Relaxed structures from a DFT study of gaseous In(PH3); name: (phosphine)indium

They can include metastable forms and fragments. An ion may have rearranged or come apart. Learned potentials proposed many of the starting structures.

The neutral form of In(PH3) (3 H, 1 In and 1 P atoms, doublet), relaxed in ωB97X-D3(BJ):
5
pbc="F F F"
In 0.617 -0.501 2.557
P 0.141 0.006 -0.2
H -1.245 0.246 -0.087
H 0.055 -0.898 -1.284
H 0.433 1.146 -0.985

The cation of In(PH3) (3 H, 1 In and 1 P atoms, charge +1, singlet), relaxed in ωB97X-D3(BJ):
5
pbc="F F F"
In 0.85 -0.551 2.572
P -0.059 0.04 -0.181
H -1.422 0.325 -0.38
H 0.12 -0.951 -1.163
H 0.511 1.138 -0.848

The anion of In(PH3) (3 H, 1 In and 1 P atoms, charge -1, triplet), relaxed in ωB97X-D3(BJ):
5
pbc="F F F"
In 0.795 -0.514 2.534
P -0.029 0.019 -0.092
H -1.375 0.334 -0.428
H 0.104 -0.926 -1.147
H 0.505 1.087 -0.867
